Relaxed point defects in SnHfO4 (Pmmm)

Each is one defect in a periodic cell, named by the atoms that it adds and removes. Nearby atoms may have rearranged, and its site needn't be the most stable one. Unless it was free, the lattice is the bulk crystal's, which may come from another functional.

One Hf vacancy (Hf23O96Sn24, charge -4), loosely relaxed in r2SCAN:
143
Lattice="0 6.7919 -6.4199 0 6.7919 6.4199 20.3723 0 0" pbc="T T T"
Hf 6.828 6.792 -6.418
Hf 13.543 6.791 -6.418
O 0 5.469 -4.816
O 6.712 5.464 -4.817
O 13.66 5.462 -4.816
Sn 3.367 6.791 -4.816
Sn 17.005 6.79 -4.816
O -0.001 8.113 -4.816
O 6.711 8.119 -4.816
O 13.66 8.118 -4.816
O 1.305 3.395 -3.21
O 8.058 3.396 -3.197
O 12.313 3.395 -3.196
O 19.066 3.397 -3.21
Hf 10.186 3.484 -3.24
Sn 0 6.791 -3.209
O 2.038 6.793 -3.206
O 4.642 6.79 -3.211
Hf 6.828 6.792 -3.215
Hf 13.544 6.791 -3.215
O 15.73 6.791 -3.212
O 18.334 6.789 -3.206
Hf 10.186 10.097 -3.242
O 1.305 10.185 -3.21
O 8.058 10.186 -3.196
O 12.313 10.186 -3.197
O 8.709 6.791 -2.991
O 11.663 6.791 -2.99
Hf 10.185 6.79 -1.727
O 3.335 2.078 -1.609
O 10.187 2.08 -1.628
O 17.037 2.077 -1.609
Sn 0 3.395 -1.606
Hf 6.762 3.396 -1.607
Hf 13.609 3.395 -1.606
O 3.334 4.713 -1.603
O 10.185 4.709 -1.583
O 17.036 4.711 -1.603
O 0 5.468 -1.603
O 6.649 5.457 -1.58
O 13.724 5.456 -1.58
Sn 3.383 6.791 -1.603
Sn 16.989 6.79 -1.603
O -0.001 8.114 -1.603
O 6.648 8.126 -1.58
O 13.723 8.125 -1.58
O 3.335 8.87 -1.603
O 10.187 8.872 -1.585
O 17.037 8.869 -1.603
Sn 0 10.187 -1.606
Hf 6.762 10.187 -1.606
Hf 13.609 10.186 -1.607
O 3.334 11.504 -1.609
O 10.185 11.501 -1.629
O 17.037 11.503 -1.609
Hf 10.186 3.306 0.03
O 1.305 3.394 -0.002
Sn 3.384 3.394 0.001
O 5.415 3.388 0.015
O 8.058 3.394 -0.016
O 12.313 3.394 -0.016
O 14.957 3.384 0.016
Sn 16.988 3.393 0.001
O 19.066 3.396 -0.002
Sn 0 6.791 -0.001
O 2.045 6.792 -0.002
O 4.662 6.79 0.01
Hf 6.824 6.792 -0.008
O 8.828 6.793 0.027
O 11.544 6.79 0.027
Hf 13.547 6.791 -0.008
O 15.71 6.791 0.01
O 18.327 6.789 -0.002
O 1.305 10.187 -0.002
Sn 3.383 10.189 0.002
O 5.414 10.198 0.015
O 8.058 10.188 -0.016
O 12.313 10.187 -0.017
O 14.957 10.194 0.016
Sn 16.988 10.188 0.001
O 19.066 10.189 -0.002
Hf 10.186 10.275 0.028
O 3.318 2.076 1.604
O 17.054 2.075 1.604
O 10.187 2.156 1.604
Sn 0 3.393 1.604
Hf 6.797 3.387 1.604
Hf 13.575 3.385 1.604
O 3.325 4.714 1.604
O 10.185 4.731 1.604
O 17.046 4.713 1.604
O 0 5.469 1.604
O 6.719 5.465 1.604
O 13.654 5.464 1.604
Sn 3.376 6.791 1.604
Hf 10.185 6.791 1.604
Sn 16.996 6.79 1.604
O -0.001 8.113 1.604
O 6.718 8.118 1.604
O 13.652 8.117 1.604
O 3.326 8.869 1.604
O 10.186 8.852 1.604
O 17.047 8.868 1.604
Sn 0 10.189 1.604
Hf 6.796 10.196 1.603
Hf 13.575 10.195 1.604
O 10.187 11.424 1.603
O 3.317 11.507 1.604
O 17.053 11.506 1.604
Sn 3.384 3.394 3.207
O 5.415 3.388 3.192
O 14.957 3.384 3.192
Sn 16.988 3.393 3.207
O 19.066 3.396 3.21
Sn 0 6.791 3.21
O 2.045 6.792 3.21
O 4.662 6.79 3.198
Hf 6.824 6.792 3.216
O 8.828 6.793 3.181
O 11.544 6.79 3.181
Hf 13.547 6.791 3.216
O 15.71 6.791 3.198
O 18.327 6.789 3.21
Sn 3.383 10.189 3.207
O 5.414 10.198 3.192
O 14.957 10.195 3.192
Sn 16.988 10.188 3.207
O 0 5.468 4.811
O 6.65 5.457 4.787
O 13.723 5.456 4.788
Sn 3.384 6.791 4.811
Sn 16.988 6.79 4.811
O -0.001 8.114 4.811
O 6.648 8.127 4.787
O 13.723 8.125 4.787
Hf 10.185 6.79 4.933
O 8.71 6.792 6.197
O 11.662 6.791 6.196
Sn 0 6.791 6.417
O 2.038 6.793 6.414
O 4.642 6.791 6.419
O 15.73 6.791 6.419
O 18.334 6.789 6.414

One Hf vacancy (Hf23O96Sn24, charge -3, atomic moments summing to 0.8 μB), loosely relaxed in r2SCAN:
143
Lattice="0 6.7919 -6.4199 0 6.7919 6.4199 20.3723 0 0" pbc="T T T"
Hf 6.81 6.792 -6.418
Hf 13.561 6.791 -6.418
O 0 5.47 -4.816
O 6.727 5.465 -4.816
O 13.646 5.464 -4.816
Sn 3.362 6.791 -4.816
Sn 17.01 6.79 -4.816
O -0.001 8.112 -4.816
O 6.726 8.118 -4.816
O 13.645 8.117 -4.816
O 1.306 3.395 -3.21
O 8.069 3.394 -3.196
O 12.302 3.394 -3.195
O 19.065 3.397 -3.21
Hf 10.186 3.48 -3.248
Sn 0 6.791 -3.208
O 2.042 6.792 -3.205
O 4.647 6.79 -3.212
Hf 6.81 6.792 -3.215
Hf 13.561 6.791 -3.214
O 15.724 6.791 -3.212
O 18.33 6.789 -3.205
Hf 10.186 10.102 -3.247
O 1.307 10.185 -3.21
O 8.069 10.188 -3.195
O 12.302 10.188 -3.196
O 8.715 6.791 -2.99
O 11.657 6.791 -2.99
Hf 10.186 6.791 -1.707
O 3.348 2.078 -1.608
O 10.187 2.077 -1.624
O 17.024 2.077 -1.608
Sn 0 3.395 -1.606
Hf 6.757 3.396 -1.607
Hf 13.614 3.395 -1.606
O 3.347 4.712 -1.603
O 10.185 4.713 -1.589
O 17.023 4.711 -1.603
O 0 5.469 -1.603
O 6.664 5.458 -1.585
O 13.709 5.457 -1.584
Sn 3.38 6.791 -1.602
Sn 16.992 6.79 -1.602
O -0.001 8.113 -1.603
O 6.663 8.126 -1.585
O 13.708 8.125 -1.585
O 3.348 8.87 -1.603
O 10.186 8.868 -1.589
O 17.024 8.869 -1.603
Sn 0 10.187 -1.606
Hf 6.757 10.188 -1.606
Hf 13.614 10.186 -1.606
O 3.347 11.504 -1.608
O 10.185 11.505 -1.624
O 17.024 11.503 -1.608
O 15.724 -0.001 0
Hf 10.186 3.31 0.035
O 1.307 3.393 -0.002
Sn 3.381 3.394 0.001
O 5.423 3.388 0.016
O 8.069 3.396 -0.018
O 12.302 3.396 -0.016
O 14.949 3.384 0.016
Sn 16.991 3.393 0.001
O 19.065 3.395 -0.002
Sn 0 6.791 -0.001
O 2.049 6.792 -0.002
O 4.67 6.79 0.009
Hf 6.814 6.792 -0.008
O 8.83 6.793 0.026
O 11.542 6.789 0.026
Hf 13.557 6.791 -0.008
O 15.702 6.791 0.009
O 18.323 6.789 -0.002
O 1.307 10.187 -0.002
Sn 3.381 10.189 0.001
O 5.423 10.197 0.016
O 8.069 10.186 -0.017
O 12.302 10.186 -0.017
O 14.949 10.194 0.016
Sn 16.991 10.187 0.001
O 19.065 10.189 -0.002
Hf 10.186 10.271 0.035
O 3.331 2.076 1.604
O 10.187 2.144 1.604
O 17.042 2.075 1.604
Sn 0 3.393 1.604
Hf 6.792 3.393 1.604
Hf 13.58 3.391 1.604
O 3.337 4.714 1.604
O 10.185 4.728 1.604
O 17.033 4.713 1.604
O 0 5.469 1.604
O 6.729 5.467 1.604
O 13.644 5.465 1.604
Sn 3.373 6.791 1.604
Hf 10.186 6.791 1.603
Sn 16.999 6.79 1.604
O -0.001 8.112 1.604
O 6.728 8.117 1.604
O 13.643 8.115 1.604
O 3.338 8.869 1.604
O 10.186 8.854 1.604
O 17.035 8.868 1.604
Sn 0 10.188 1.604
Hf 6.792 10.191 1.604
Hf 13.579 10.19 1.604
O 10.186 11.439 1.603
O 3.329 11.507 1.604
O 17.041 11.505 1.604
Sn 3.381 3.395 3.208
O 5.423 3.388 3.192
O 14.949 3.384 3.192
Sn 16.991 3.393 3.207
O 19.065 3.395 3.21
Sn 0 6.791 3.209
O 2.049 6.792 3.21
O 4.67 6.79 3.198
Hf 6.814 6.792 3.216
O 8.83 6.792 3.181
O 11.541 6.79 3.181
Hf 13.557 6.791 3.216
O 15.702 6.791 3.198
O 18.323 6.789 3.21
Sn 3.381 10.188 3.207
O 5.422 10.198 3.191
O 14.949 10.194 3.192
Sn 16.991 10.187 3.207
O 0 5.469 4.811
O 6.664 5.458 4.792
O 13.709 5.457 4.792
Sn 3.38 6.791 4.81
Sn 16.992 6.79 4.81
O -0.001 8.113 4.811
O 6.662 8.126 4.792
O 13.708 8.125 4.792
Hf 10.186 6.791 4.914
O 8.715 6.792 6.197
O 11.657 6.791 6.196
Sn 0 6.791 6.417
O 2.041 6.792 6.413
O 4.647 6.79 6.42
O 18.33 6.789 6.413

One Sn vacancy (Hf24O96Sn23, charge -4), relaxed in r2SCAN:
143
Lattice="0 6.7919 -6.4199 0 6.7919 6.4199 20.3723 0 0" pbc="T T T"
O 8.918 6.792 -6.411
O 6.829 5.461 -4.815
O 13.606 5.471 -4.815
O 20.25 5.472 -4.815
Hf 10.178 6.792 -4.815
Sn 17.022 6.792 -4.816
O 6.829 8.122 -4.816
O 13.605 8.113 -4.815
O 20.25 8.113 -4.815
O 1.262 3.389 -3.202
Sn 3.373 3.44 -3.233
O 5.504 3.381 -3.18
Hf 10.179 3.399 -3.213
O 12.297 3.397 -3.208
Sn 16.983 3.398 -3.212
Sn 0.038 6.792 -3.206
Hf 6.699 6.792 -3.21
O 8.918 6.793 -3.22
O 11.545 6.791 -3.196
Hf 13.593 6.792 -3.21
O 15.675 6.793 -3.211
O 18.298 6.791 -3.207
Sn 3.373 10.144 -3.234
O 1.262 10.195 -3.202
O 5.504 10.202 -3.18
O 12.297 10.189 -3.208
O 1.967 6.793 -3.087
O 4.845 6.794 -2.93
Sn 3.319 6.792 -1.678
O 3.368 2.103 -1.648
O 10.232 2.078 -1.609
O 16.949 2.075 -1.607
Hf 6.807 3.396 -1.605
Hf 13.599 3.396 -1.606
Sn 20.346 3.396 -1.606
O 3.368 4.689 -1.564
O 10.231 4.714 -1.602
O 16.948 4.717 -1.604
O 6.931 5.456 -1.575
O 13.613 5.47 -1.605
O 20.232 5.457 -1.576
Hf 10.148 6.792 -1.61
Sn 17.015 6.792 -1.606
O 6.931 8.128 -1.574
O 13.611 8.113 -1.605
O 20.231 8.127 -1.576
O 3.368 8.895 -1.563
O 10.232 8.869 -1.602
O 16.949 8.867 -1.604
Hf 6.807 10.188 -1.605
Hf 13.599 10.188 -1.606
Sn 20.346 10.188 -1.605
O 3.368 11.481 -1.648
O 10.231 11.506 -1.609
O 16.948 11.509 -1.607
O 15.675 0.001 -0.001
O 1.262 3.403 -0.01
Sn 3.373 3.352 0.022
O 5.504 3.411 -0.031
O 8.156 3.385 0.029
Hf 10.179 3.393 0.002
O 12.297 3.397 -0.003
O 14.921 3.393 0.001
Sn 16.983 3.395 0.001
O 19.014 3.393 0.01
Sn 0.007 6.792 -0.002
O 2.04 6.793 0.006
O 4.709 6.791 -0.005
Hf 6.732 6.792 -0.01
O 8.898 6.792 0.021
O 11.538 6.791 -0.009
Hf 13.583 6.792 -0.003
O 15.664 6.793 -0.006
O 18.282 6.791 0.015
O 1.262 10.181 -0.009
Sn 3.373 10.233 0.022
O 5.504 10.174 -0.032
O 8.155 10.196 0.029
Hf 10.179 10.191 0.002
O 12.297 10.189 -0.003
O 14.921 10.188 0.001
Sn 16.983 10.19 0.001
O 19.014 10.193 0.01
O 10.262 2.076 1.604
O 16.943 2.073 1.605
O 3.42 2.166 1.604
Sn -0.001 3.374 1.604
Hf 6.737 3.381 1.604
Hf 13.595 3.395 1.604
O 10.253 4.714 1.605
O 16.937 4.717 1.605
O 3.388 4.769 1.604
O 6.82 5.468 1.605
O 13.606 5.471 1.604
O 20.311 5.466 1.604
Sn 3.373 6.792 1.604
Hf 10.183 6.792 1.604
Sn 16.986 6.792 1.604
O 6.819 8.115 1.605
O 13.604 8.113 1.604
O 20.31 8.118 1.605
O 3.389 8.815 1.604
O 10.254 8.869 1.604
O 16.938 8.867 1.605
Sn -0.002 10.211 1.604
Hf 6.737 10.203 1.604
Hf 13.594 10.188 1.604
O 3.421 11.418 1.605
O 10.261 11.508 1.605
O 16.942 11.511 1.605
O 8.155 3.385 3.18
Hf 10.179 3.393 3.207
O 14.921 3.393 3.208
Sn 16.983 3.395 3.208
O 19.015 3.393 3.199
Sn 0.007 6.792 3.211
O 2.04 6.793 3.203
O 4.708 6.791 3.214
Hf 6.732 6.792 3.22
O 8.898 6.793 3.188
O 11.538 6.791 3.218
Hf 13.583 6.792 3.212
O 15.664 6.793 3.215
O 18.282 6.791 3.194
O 8.155 10.196 3.18
O 14.921 10.188 3.208
O 19.014 10.193 3.199
O 6.932 5.455 4.784
O 13.613 5.47 4.814
O 20.232 5.457 4.785
Hf 10.147 6.792 4.819
Sn 17.015 6.792 4.814
O 6.931 8.128 4.784
O 13.611 8.113 4.814
O 20.231 8.127 4.785
Sn 3.319 6.792 4.887
O 4.845 6.792 6.138
O 1.967 6.792 6.296
Sn 0.038 6.792 6.415
Hf 6.699 6.792 6.418
O 11.546 6.791 6.405
Hf 13.593 6.792 6.418
O 18.298 6.791 6.415

One Sn vacancy (Hf24O96Sn23, charge -3, atomic moments summing to 0.8 μB), loosely relaxed in r2SCAN:
143
Lattice="0 6.7919 -6.4199 0 6.7919 6.4199 20.3723 0 0" pbc="T T T"
Sn 0.013 6.793 -6.417
Hf 6.702 6.792 -6.418
O 8.907 6.793 -6.414
O 6.826 5.46 -4.815
O 13.601 5.471 -4.815
O 20.274 5.468 -4.815
Hf 10.171 6.792 -4.815
Sn 17.014 6.791 -4.816
O 6.825 8.124 -4.816
O 13.599 8.112 -4.815
O 20.273 8.116 -4.815
O 1.275 3.395 -3.209
Sn 3.373 3.424 -3.217
O 5.484 3.386 -3.188
Hf 10.179 3.399 -3.213
O 12.288 3.397 -3.207
Sn 16.984 3.397 -3.211
Sn 0.013 6.793 -3.213
Hf 6.702 6.792 -3.213
O 8.906 6.793 -3.217
O 11.536 6.791 -3.198
Hf 13.587 6.792 -3.209
O 15.672 6.792 -3.211
O 18.294 6.791 -3.206
Sn 3.372 10.159 -3.222
O 5.484 10.199 -3.188
O 12.288 10.188 -3.207
O 1.987 6.794 -3.124
O 4.84 6.792 -2.948
Sn 3.35 6.793 -1.664
O 3.353 2.095 -1.631
O 10.219 2.078 -1.609
O 16.957 2.075 -1.607
Hf 6.801 3.396 -1.605
Hf 13.597 3.396 -1.605
Sn 20.356 3.396 -1.605
O 3.352 4.698 -1.578
O 10.218 4.713 -1.602
O 16.956 4.715 -1.604
O 6.916 5.456 -1.577
O 13.608 5.47 -1.605
O 20.276 5.463 -1.588
Hf 10.15 6.792 -1.611
Sn 17.009 6.791 -1.605
O 6.915 8.128 -1.576
O 13.607 8.113 -1.605
O 20.275 8.122 -1.587
O 3.353 8.887 -1.58
O 10.219 8.87 -1.602
O 16.957 8.867 -1.604
Hf 6.801 10.188 -1.607
Hf 13.596 10.188 -1.605
Sn 20.357 10.188 -1.606
O 3.352 11.49 -1.633
O 10.217 11.505 -1.609
O 16.956 11.507 -1.607
O 15.672 0 -0.001
O 1.274 3.397 -0.003
Sn 3.372 3.367 0.01
O 5.484 3.407 -0.023
O 8.141 3.387 0.023
Hf 10.179 3.393 0.002
O 12.288 3.397 -0.004
O 14.919 3.394 0.002
Sn 16.984 3.394 0
O 19.025 3.397 0.003
Sn 0.007 6.792 0
O 2.049 6.795 0
O 4.71 6.793 0.005
Hf 6.748 6.792 -0.01
O 8.892 6.793 0.02
O 11.532 6.791 -0.008
Hf 13.583 6.792 -0.003
O 15.667 6.792 -0.002
O 18.292 6.791 0.009
O 1.275 10.187 -0.002
Sn 3.373 10.216 0.006
O 5.484 10.178 -0.023
O 8.141 10.195 0.022
Hf 10.179 10.191 0.002
O 12.288 10.189 -0.004
O 14.92 10.187 0.002
Sn 16.984 10.188 0
O 19.026 10.189 0.003
O 3.42 2.143 1.604
O 10.246 2.076 1.604
O 16.954 2.074 1.604
Hf 6.749 3.383 1.604
Hf 13.591 3.395 1.605
Sn 20.365 3.382 1.604
O 10.238 4.714 1.605
O 16.952 4.716 1.604
O 3.381 4.753 1.604
O 6.814 5.468 1.605
O 13.6 5.471 1.605
O 20.33 5.468 1.605
Sn 3.379 6.794 1.604
Hf 10.187 6.792 1.605
Sn 16.995 6.791 1.604
O 6.813 8.117 1.604
O 13.599 8.112 1.604
O 20.329 8.117 1.605
O 3.38 8.837 1.604
O 10.24 8.87 1.604
O 16.954 8.867 1.605
Hf 6.752 10.201 1.604
Hf 13.591 10.188 1.605
Sn 20.364 10.202 1.604
O 3.429 11.436 1.604
O 10.245 11.507 1.605
O 16.954 11.509 1.604
O 1.274 3.397 3.212
O 8.141 3.387 3.185
Hf 10.179 3.393 3.207
O 14.92 3.394 3.207
Sn 16.984 3.394 3.208
O 19.026 3.397 3.205
Sn 0.008 6.792 3.209
O 2.049 6.796 3.208
O 4.71 6.794 3.204
Hf 6.748 6.792 3.218
O 8.892 6.793 3.189
O 11.532 6.791 3.217
Hf 13.583 6.792 3.212
O 15.667 6.792 3.211
O 18.292 6.791 3.2
O 8.141 10.195 3.186
O 14.92 10.187 3.207
O 19.026 10.189 3.205
O 6.916 5.456 4.785
O 13.608 5.47 4.814
O 20.276 5.463 4.797
Hf 10.15 6.792 4.82
Sn 17.009 6.791 4.813
O 6.915 8.128 4.786
O 13.607 8.113 4.814
O 20.275 8.122 4.797
Sn 3.35 6.793 4.873
O 4.84 6.791 6.157
O 1.988 6.793 6.335
O 11.536 6.791 6.407
Hf 13.587 6.792 6.418
O 18.294 6.79 6.415

One interstitial O atom (Hf24O97Sn24, charge -2), loosely relaxed in r2SCAN:
145
Lattice="0 6.7919 -6.4199 0 6.7919 6.4199 20.3723 0 0" pbc="T T T"
O 6.756 5.468 -4.809
O 13.605 5.475 -4.809
O 20.365 5.485 -4.815
Sn 3.372 6.803 -4.812
Hf 10.179 6.77 -4.814
Sn 16.988 6.813 -4.813
O 6.683 8.089 -4.843
O 13.673 8.095 -4.844
O 20.368 8.123 -4.812
O 8.083 9.962 -3.384
O 12.271 9.974 -3.385
O 1.3 3.406 -3.218
Sn 3.37 3.401 -3.207
O 5.413 3.386 -3.17
O 14.945 3.394 -3.169
Sn 16.99 3.408 -3.208
O 19.059 3.408 -3.219
O 2.052 6.797 -3.213
O 4.68 6.795 -3.203
Hf 6.784 6.828 -3.204
O 8.845 6.755 -3.21
O 11.511 6.752 -3.212
Hf 13.573 6.834 -3.204
O 15.678 6.804 -3.203
O 18.309 6.804 -3.214
Sn 20.367 6.802 -3.211
O 5.482 10.209 -3.169
Hf 10.177 10.224 -3.154
O 14.873 10.215 -3.167
O 10.179 1.96 -1.606
O 3.323 2.078 -1.605
O 17.036 2.087 -1.606
Hf 6.798 3.401 -1.606
Hf 13.558 3.408 -1.606
Sn 20.365 3.408 -1.605
O 10.177 4.648 -1.606
O 3.333 4.725 -1.605
O 17.029 4.734 -1.606
O 6.747 5.485 -1.606
O 13.61 5.492 -1.606
O 20.365 5.483 -1.605
Hf 10.18 6.729 -1.607
Sn 3.365 6.799 -1.605
Sn 16.995 6.81 -1.606
O 6.805 8.134 -1.605
O 13.546 8.141 -1.606
O 20.366 8.119 -1.605
O 10.184 8.805 -1.605
O 3.354 8.871 -1.605
O 17.003 8.88 -1.605
Sn 20.364 10.203 -1.606
Hf 7.075 10.276 -1.605
Hf 13.279 10.281 -1.606
O 9.058 11.313 -1.607
O 11.293 11.321 -1.606
O 3.34 11.522 -1.606
O 17.019 11.531 -1.606
Hf 10.177 10.225 -0.057
O 2.049 0.012 0.006
O 4.667 0.01 -0.001
Hf 13.586 0.002 -0.002
O 15.692 0.019 -0.002
O 18.313 0.02 0.006
Sn 20.368 0.012 0.001
Hf 10.178 3.277 -0.002
O 1.3 3.406 0.007
Sn 3.37 3.401 -0.004
O 5.413 3.387 -0.041
O 8.08 3.374 0
O 12.275 3.381 0.001
O 14.945 3.394 -0.043
Sn 16.99 3.408 -0.004
O 19.059 3.408 0.007
O 2.052 6.797 0.002
O 4.68 6.794 -0.008
Hf 6.784 6.827 -0.008
O 8.846 6.753 -0.002
O 11.51 6.751 0
Hf 13.573 6.834 -0.008
O 15.678 6.804 -0.009
O 18.309 6.803 0.002
Sn 20.367 6.802 0
O 1.316 10.199 -0.004
Sn 3.422 10.2 -0.013
O 5.481 10.209 -0.042
O 14.873 10.215 -0.045
Sn 16.931 10.208 -0.013
O 19.04 10.202 -0.003
O 8.849 13.536 0.002
O 11.509 13.539 0.005
Hf 6.772 13.581 -0.001
O 8.084 9.965 0.172
O 12.271 9.975 0.174
O 10.178 2.033 1.627
O 3.378 2.088 1.612
O 16.975 2.097 1.612
Hf 6.711 3.388 1.6
Hf 13.646 3.396 1.6
Sn 20.366 3.409 1.62
O 3.382 4.723 1.605
O 10.174 4.685 1.611
O 16.975 4.732 1.605
O 6.757 5.468 1.599
O 13.604 5.475 1.598
O 20.365 5.485 1.604
Sn 3.372 6.803 1.602
Hf 10.179 6.771 1.602
Sn 16.988 6.813 1.601
O 6.683 8.088 1.632
O 13.673 8.095 1.632
O 20.368 8.123 1.602
O 10.178 8.824 1.581
O 3.378 8.88 1.597
O 16.975 8.889 1.596
Hf 6.711 10.18 1.608
Hf 13.646 10.187 1.608
Sn 20.366 10.201 1.588
O 3.382 11.515 1.604
O 10.174 11.477 1.598
O 16.975 11.524 1.604
O 1.316 3.407 3.212
Sn 3.422 3.408 3.222
Sn 16.931 3.416 3.222
O 19.04 3.41 3.211
O 8.85 6.745 3.207
O 11.508 6.747 3.204
O 2.049 6.804 3.203
O 4.667 6.802 3.21
Hf 6.772 6.79 3.211
Hf 13.586 6.794 3.211
O 15.692 6.811 3.21
O 18.313 6.812 3.202
Sn 20.368 6.803 3.208
Hf 10.178 10.069 3.21
O 8.08 10.164 3.208
O 12.275 10.172 3.208
O 6.629 5.492 4.814
O 13.727 5.496 4.814
O 20.365 5.49 4.814
Hf 10.18 6.433 4.815
Sn 3.362 6.798 4.814
Sn 16.999 6.808 4.814
O 6.769 8.108 4.815
O 13.586 8.115 4.814
O 20.368 8.125 4.814

One interstitial O atom (Hf24O97Sn24, charge -1, atomic moments summing to 0.9 μB), loosely relaxed in r2SCAN:
145
Lattice="0 6.7919 -6.4199 0 6.7919 6.4199 20.3723 0 0" pbc="T T T"
O 2.053 6.79 -6.416
O 6.768 5.461 -4.817
O 13.589 5.46 -4.817
O 20.366 5.468 -4.816
Sn 3.371 6.783 -4.815
Hf 10.177 6.835 -4.805
Sn 16.989 6.781 -4.815
O 6.702 8.09 -4.829
O 13.654 8.089 -4.83
O 20.364 8.106 -4.814
O 8.072 10.034 -3.316
O 12.285 10.033 -3.316
O 5.426 3.386 -3.182
O 14.933 3.382 -3.182
O 2.053 6.784 -3.214
O 4.682 6.776 -3.205
Hf 6.773 6.797 -3.21
O 8.844 6.795 -3.204
O 11.511 6.793 -3.204
Hf 13.581 6.795 -3.21
O 15.675 6.776 -3.206
O 18.306 6.78 -3.214
Sn 20.367 6.787 -3.211
O 1.312 10.181 -3.211
Sn 3.398 10.182 -3.203
O 5.458 10.189 -3.172
O 14.901 10.185 -3.173
Sn 16.964 10.18 -3.203
O 19.049 10.183 -3.211
O 10.178 2.032 -1.606
O 3.344 2.064 -1.606
O 17.014 2.062 -1.606
Hf 6.787 3.392 -1.606
Hf 13.568 3.39 -1.606
Sn 20.366 3.39 -1.605
O 3.346 4.709 -1.606
O 10.177 4.702 -1.606
O 17.01 4.707 -1.606
O 6.765 5.47 -1.606
O 13.592 5.469 -1.605
O 20.366 5.466 -1.606
Sn 3.361 6.781 -1.606
Hf 10.177 6.797 -1.606
Sn 16.996 6.779 -1.606
O 6.764 8.107 -1.606
O 13.591 8.105 -1.605
O 20.365 8.104 -1.605
O 3.356 8.855 -1.606
O 10.178 8.881 -1.606
O 17.003 8.853 -1.606
Hf 6.917 10.199 -1.606
Hf 13.44 10.197 -1.605
Sn 20.368 10.183 -1.606
O 3.347 11.503 -1.605
O 9.201 11.469 -1.605
O 11.157 11.468 -1.606
O 17.011 11.501 -1.605
O 8.85 0.041 0.02
O 11.505 0.04 0.02
O 1.304 3.389 0.003
Sn 3.374 3.388 -0.003
O 5.426 3.386 -0.029
O 8.084 3.381 0.005
Hf 10.176 3.361 0.008
O 12.271 3.381 0.005
O 14.932 3.382 -0.029
Sn 16.986 3.386 -0.004
O 19.055 3.391 0.004
O 2.053 6.784 0.003
O 4.682 6.776 -0.006
Hf 6.773 6.797 -0.002
O 8.844 6.796 -0.007
O 11.51 6.793 -0.007
Hf 13.581 6.796 -0.001
O 15.674 6.776 -0.006
O 18.306 6.78 0.003
Sn 20.368 6.787 0
O 1.312 10.181 -0.001
Sn 3.398 10.182 -0.008
O 5.458 10.189 -0.039
O 14.901 10.185 -0.039
Sn 16.964 10.179 -0.008
O 19.049 10.183 -0.001
Hf 10.178 10.269 -0.035
O 4.679 13.573 -0.005
Hf 6.772 13.581 0
Hf 13.583 13.579 0
O 15.679 13.573 -0.005
O 18.307 13.578 0.004
Sn 20.368 13.58 0.001
O 8.072 10.034 0.104
O 12.285 10.033 0.105
O 3.385 2.069 1.608
O 10.179 2.1 1.641
O 16.974 2.067 1.607
Hf 6.726 3.381 1.603
Hf 13.631 3.379 1.603
Sn 20.367 3.391 1.612
O 3.384 4.706 1.605
O 10.177 4.74 1.607
O 16.973 4.705 1.606
O 6.768 5.461 1.605
O 13.589 5.459 1.605
O 20.366 5.468 1.605
Sn 3.371 6.783 1.604
Hf 10.177 6.835 1.594
Sn 16.989 6.781 1.604
O 6.702 8.09 1.618
O 13.654 8.089 1.619
O 20.364 8.106 1.603
O 3.385 8.861 1.601
O 10.179 8.892 1.568
O 16.975 8.859 1.601
Hf 6.726 10.172 1.605
Hf 13.631 10.172 1.606
Sn 20.367 10.182 1.597
O 3.383 11.498 1.603
O 10.177 11.532 1.602
O 16.973 11.497 1.603
Hf 10.178 3.477 3.243
O 2.053 6.79 3.204
O 4.679 6.781 3.213
Hf 6.772 6.788 3.208
O 8.85 6.833 3.189
O 11.505 6.832 3.188
Hf 13.583 6.787 3.208
O 15.679 6.781 3.213
O 18.307 6.786 3.204
Sn 20.368 6.788 3.209
O 1.304 10.181 3.205
Sn 3.374 10.179 3.212
O 8.084 10.173 3.203
Hf 10.176 10.153 3.2
O 12.271 10.173 3.204
Sn 16.986 10.178 3.212
O 19.055 10.183 3.204
O 6.723 5.468 4.814
O 13.635 5.466 4.814
O 20.366 5.47 4.814
Hf 10.178 6.669 4.814
Sn 3.361 6.781 4.814
Sn 16.997 6.779 4.814
O 6.762 8.103 4.814
O 13.593 8.102 4.814
O 20.365 8.107 4.814
